Relaxed surfaces of TiC2O6 (Pa-3)

Miller indices refer to the conventional cell with roughly a = 7.5 Å. A slab's termination, or an adsorbate's site, needn't be the most stable one. Unless it was free, the lattice is the bulk crystal's, which may come from another functional.

A (111) slab (24 C, 72 O and 12 Ti atoms), relaxed in r2SCAN:
108
Lattice="10.6404 0 0 5.3202 9.2149 0 0 0 28.3721" pbc="T T F"
O 2.548 0.855 7.939
O 8.626 1.779 7.939
O 4.787 6.581 7.939
C 7.672 1.353 8.539
C 2.656 1.894 8.539
C 5.633 5.968 8.539
O 6.563 2.007 8.77
O 3.777 2.528 8.77
O 5.621 4.68 8.77
O 7.644 0.093 9.042
O 1.579 2.548 9.042
O 6.738 6.573 9.042
O 10.972 4.907 9.437
C 10.64 6.143 9.447
O 9.404 6.475 9.437
O 11.546 7.048 9.437
Ti 5.32 3.072 9.678
Ti 10.71 3.025 9.937
Ti 7.905 7.642 9.937
Ti 13.306 7.763 9.937
C 0 0 10.184
O 10.151 1.18 10.202
O 15.183 8.201 10.202
O 6.587 9.048 10.202
O 8.866 3.446 10.353
O 13.863 5.955 10.353
O 9.192 9.028 10.353
O 5.096 1.546 11.029
O 6.753 3.64 11.029
O 4.111 4.028 11.029
C 4.592 0.418 11.228
C 7.983 3.768 11.228
C 3.386 5.03 11.228
O 11.386 3.191 11.666
O 7.711 6.973 11.666
O 12.824 8.265 11.666
O 8.414 4.241 12.356
O 13.401 5.166 12.356
O 10.106 9.022 12.356
C 11.375 2.642 12.839
C 7.241 7.258 12.839
C 13.305 8.53 12.839
O 10.752 1.546 13.012
O 6.604 8.345 13.012
O 14.566 8.538 13.012
O 11.981 3.201 13.79
O 7.422 6.454 13.79
O 12.519 8.775 13.79
O 5.743 1.87 13.92
C 5.32 3.072 13.912
O 4.068 3.306 13.92
O 6.149 4.039 13.92
Ti 0 0 14.186
Ti 5.32 0 14.186
Ti 2.66 4.607 14.186
Ti 7.98 4.607 14.186
O 9.811 5.176 14.452
O 11.893 5.909 14.452
C 10.64 6.143 14.46
O 10.217 7.345 14.452
O 3.442 0.439 14.582
O 8.539 2.761 14.582
O 3.98 6.014 14.582
O 1.395 0.677 15.36
O 9.357 0.87 15.36
O 5.209 7.668 15.36
C 2.656 0.685 15.533
C 8.719 1.957 15.533
C 4.586 6.572 15.533
O 5.855 0.192 16.016
O 2.56 4.048 16.016
O 7.546 4.974 16.016
O 3.137 0.949 16.706
O 8.25 2.242 16.706
O 4.574 6.024 16.706
C 12.574 4.185 17.144
C 7.978 5.447 17.144
C 11.369 8.797 17.144
O 11.849 5.187 17.344
O 9.208 5.575 17.344
O 10.864 7.668 17.344
O 6.769 0.187 18.019
O 2.097 3.26 18.019
O 7.094 5.769 18.019
C 0 0 18.188
O 9.373 0.167 18.17
O 0.778 1.014 18.17
O 5.809 8.034 18.17
Ti 2.655 1.452 18.436
Ti 8.055 1.573 18.436
Ti 5.25 6.189 18.436
Ti 10.64 6.143 18.694
O 4.415 2.167 18.935
O 6.556 2.74 18.935
C 5.32 3.072 18.925
O 4.989 4.308 18.935
O 9.223 2.642 19.33
O 14.382 6.666 19.33
O 8.317 9.122 19.33
O 10.339 4.535 19.602
O 12.184 6.687 19.602
O 9.398 7.208 19.602
C 10.328 3.247 19.833
C 13.305 7.321 19.833
C 8.288 7.862 19.833
O 11.174 2.634 20.433
O 7.334 7.436 20.433
O 13.413 8.36 20.433

A (100) slab (16 C, 48 O and 8 Ti atoms), relaxed in r2SCAN with the first 28 atoms held:
72
Lattice="7.5239 0 0 0 7.5239 0 0 0 29.1307" pbc="T T F"
Ti 3.762 0 11.716
Ti 0 3.762 11.716
O 5.144 1.221 12.32
O 6.142 4.983 12.32
O 6.92 2.38 12.937
O 4.366 6.142 12.937
O 2.541 0.604 13.098
C 6.123 1.401 13.117
O 1.221 4.366 13.098
C 5.163 5.163 13.117
O 6.303 0.604 14.096
C 2.361 1.401 14.077
O 4.983 4.366 14.096
C 1.401 5.163 14.077
O 3.158 2.38 14.257
O 0.604 6.142 14.257
O 1.382 1.221 14.874
O 2.38 4.983 14.874
Ti 0 0 15.478
Ti 3.762 3.762 15.478
O 5.144 2.541 16.082
O 6.142 6.303 16.082
O 6.92 1.382 16.699
O 4.366 5.144 16.699
C 6.123 2.361 16.879
O 2.541 3.158 16.86
C 5.163 6.123 16.879
O 1.221 6.92 16.86
O 0.162 0.099 6.767
O 3.6 3.861 6.767
Ti 3.871 3.437 8.279
Ti 7.415 7.199 8.279
O 5.482 2.33 8.417
O 5.804 6.092 8.417
O 2.202 2.85 9.132
O 1.56 6.612 9.132
O 7.11 1.22 9.418
C 6.327 2.222 9.368
O 4.176 4.982 9.418
C 4.959 5.984 9.368
C 2.239 2.259 10.266
O 6.382 3.12 10.284
C 1.523 6.021 10.266
O 4.904 6.882 10.284
O 3.148 1.379 10.478
O 0.614 5.141 10.478
O 1.405 2.54 11.181
O 2.357 6.302 11.181
O 6.298 3.178 17.847
O 4.988 6.939 17.847
C 2.4 2.496 17.952
C 1.362 6.258 17.952
O 3.222 1.565 18.234
O 0.54 5.327 18.234
O 1.445 2.768 18.745
O 2.317 6.53 18.745
Ti 3.929 0.052 19.265
Ti 7.357 3.814 19.265
O 5.259 1.141 19.945
O 6.026 4.903 19.945
O 6.974 2.43 20.429
O 4.312 6.192 20.429
C 6.446 1.219 20.535
C 4.84 4.981 20.535
O 2.574 0.827 20.901
O 1.188 4.589 20.901
O 6.998 0.307 21.106
O 4.288 4.069 21.106
C 2.172 1.502 21.763
C 1.589 5.264 21.763
O 1.789 2.152 22.63
O 1.973 5.914 22.63

A (110) slab (16 C, 48 O and 8 Ti atoms), relaxed in r2SCAN with the first 28 atoms held:
72
Lattice="7.5239 0 0 0 10.6404 0 0 0 25.2617" pbc="T T F"
O 6.303 1.404 10.751
O 6.142 9.35 10.864
O 6.92 3.479 11.187
Ti 0 0 11.301
C 2.361 1.982 11.301
Ti 0 5.32 11.301
C 5.163 8.659 11.301
O 0.604 7.161 11.415
O 1.382 1.291 11.737
O 1.221 9.236 11.851
C 1.401 7.98 11.979
O 3.158 2.546 12.12
O 6.142 5.757 12.592
O 4.983 8.53 12.556
O 1.221 4.77 12.705
O 2.38 7.544 12.67
O 6.92 0.114 13.142
C 5.163 5.32 13.283
O 4.983 4.065 13.411
O 5.144 1.369 13.525
O 4.366 6.14 13.847
C 6.123 0.678 13.961
Ti 3.762 2.66 13.961
C 1.401 4.642 13.961
Ti 3.762 7.98 13.961
O 3.158 9.821 14.075
O 2.38 3.951 14.397
O 2.541 1.256 14.511
O 6.266 0.146 6.536
C 5.559 10.093 7.111
O 3.902 1.815 7.507
O 6.802 5.525 7.709
O 4.799 9.394 7.666
O 0.212 8.792 8.072
O 2.886 4.56 8.335
O 5.038 6.743 8.368
C 6.156 6.007 8.598
Ti 3.706 2.828 8.749
O 2.335 9.177 8.663
C 1.014 9.413 8.732
Ti 3.685 7.895 8.784
O 2.372 6.6 9.033
C 2.229 5.31 9.128
O 0.699 10.386 9.56
O 5.311 3.102 9.736
O 6.404 5.879 9.886
O 2.565 2.024 10.039
O 1.453 4.845 10.007
O 4.274 8.185 10.499
C 6.185 2.658 10.557
C 2.423 0.002 14.705
O 0.512 5.116 14.763
O 6.327 0.637 15.222
O 5.215 8.455 15.255
O 2.642 7.422 15.375
O 1.549 10.199 15.526
O 4.461 2.914 15.701
C 5.991 7.99 16.133
O 6.134 6.7 16.228
C 4.776 3.888 16.53
Ti 7.447 5.405 16.477
Ti 7.468 10.472 16.512
O 6.097 4.124 16.599
C 2.394 7.293 16.664
O 1.276 6.558 16.894
O 6.648 8.741 16.926
O 3.974 4.509 17.19
O 1.037 3.907 17.596
O 3.04 7.776 17.552
O 0.14 0.845 17.754
C 1.797 3.207 18.15
O 2.504 2.514 18.725

A (201) slab (32 C, 96 O and 16 Ti atoms), relaxed in r2SCAN with the first 79 atoms held:
144
Lattice="7.5239 0 0 0 16.824 0 0 0 30.734" pbc="T T F"
O 6.303 4.523 11.607
C 2.361 5.245 11.947
O 2.541 15.666 11.857
O 6.142 9.234 11.977
O 3.158 13.559 12.099
O 1.221 8.334 12.397
C 2.361 14.515 12.376
O 3.158 6.04 12.545
O 4.366 0.69 12.601
O 6.142 2.002 12.567
Ti 0 3.365 12.573
O 1.382 4.727 12.579
Ti 3.762 11.777 12.573
O 6.303 15.219 12.749
C 5.163 9.039 12.771
O 4.366 9.994 13.047
C 5.163 1.485 13.2
O 1.382 14.319 13.169
O 4.983 7.888 13.29
O 1.221 2.206 13.539
C 1.401 8.61 13.629
O 5.144 12.599 13.66
O 0.604 0.1 13.781
C 1.401 1.056 14.058
O 2.541 11.699 14.08
O 5.144 5.367 14.25
O 0.604 9.404 14.228
O 6.92 4.055 14.284
Ti 3.762 6.73 14.256
O 2.38 8.092 14.261
Ti 0 15.142 14.256
O 4.983 1.76 14.432
C 6.123 12.403 14.453
O 6.92 13.359 14.73
O 2.38 0.86 14.852
C 6.123 4.849 14.882
O 6.303 11.253 14.972
O 2.541 5.571 15.222
C 2.361 11.974 15.311
O 6.142 15.964 15.342
O 3.158 3.465 15.464
C 2.361 4.42 15.74
O 1.221 15.064 15.762
Ti 3.762 1.682 15.938
O 6.142 8.732 15.932
Ti 0 10.094 15.938
O 1.382 11.457 15.944
O 3.158 12.769 15.91
O 4.366 7.42 15.966
O 6.303 5.125 16.114
C 5.163 15.768 16.136
O 4.366 16.724 16.412
O 1.382 4.225 16.534
C 5.163 8.214 16.565
O 4.983 14.618 16.654
O 1.221 8.936 16.904
O 5.144 2.504 17.025
C 1.401 15.339 16.994
O 0.604 6.829 17.146
O 2.541 1.605 17.444
C 1.401 7.785 17.423
Ti 0 5.047 17.62
O 6.92 10.784 17.648
O 5.144 12.097 17.615
Ti 3.762 13.459 17.62
O 2.38 14.822 17.626
O 0.604 16.134 17.592
C 6.123 2.309 17.818
O 4.983 8.49 17.796
O 6.92 3.265 18.095
O 2.38 7.59 18.216
C 6.123 11.579 18.247
O 6.303 1.158 18.337
O 2.541 12.301 18.586
C 2.361 1.88 18.676
O 6.142 5.869 18.707
O 3.158 10.194 18.829
O 1.221 4.969 19.127
C 2.361 11.15 19.105
O 2.43 16.199 7.158
C 2.316 15.752 8.253
O 1.388 14.811 8.582
O 3.97 12.501 9.083
O 3.102 16.058 9.291
O 6.129 12.995 9.448
O 5.48 5.118 9.519
Ti 0.22 13.805 9.525
O 0.663 0.906 9.572
C 4.91 12.469 9.828
O 7.324 7.451 10.037
O 0.77 10.38 9.994
O 1.286 12.517 10.278
C 1.206 1.634 10.366
C 5.89 4.836 10.543
C 1.476 11.265 10.571
O 2.501 1.442 10.758
O 2.571 4.971 10.763
O 5.349 15.805 10.809
Ti 0.103 8.757 10.928
O 7.395 14.994 10.862
Ti 3.594 16.808 10.891
O 0.65 2.657 10.954
O 4.944 11.956 11.035
O 2.348 10.967 11.435
C 6.305 15.361 11.493
Ti 3.85 8.409 19.234
O 6.159 15.419 19.198
Ti 0.035 0.02 19.336
O 1.383 1.424 19.33
O 3.26 2.594 19.266
O 4.35 14.175 19.304
O 6.321 11.97 19.446
C 5.203 5.696 19.555
C 4.985 15.245 19.603
O 4.376 6.667 19.765
O 1.397 10.954 19.929
O 5.071 4.606 20.185
C 1.652 5.484 20.247
O 1.166 15.591 20.215
O 4.382 16.13 20.337
O 4.924 9.214 20.501
O 1.425 6.588 20.676
O 0.977 13.448 20.75
Ti 3.716 3.335 20.918
O 2.427 4.6 20.924
Ti 7.418 11.801 20.924
C 1.543 14.567 20.894
O 6.882 0.639 20.971
O 5.473 2.317 21.18
O 6.72 10.183 21.382
C 5.848 1.173 21.544
C 5.747 9.272 21.561
O 2.516 14.692 21.71
O 2.982 2.199 22.133
O 6.369 12.831 22.071
Ti 3.96 15.879 22.183
C 5.125 13.127 22.44
O 5.271 0.496 22.464
O 5.643 8.59 22.532
O 4.228 12.336 22.521
O 5 14.45 22.701
O 2.774 0.179 23.067
C 2.866 1.498 23.286
O 2.816 2.015 24.359
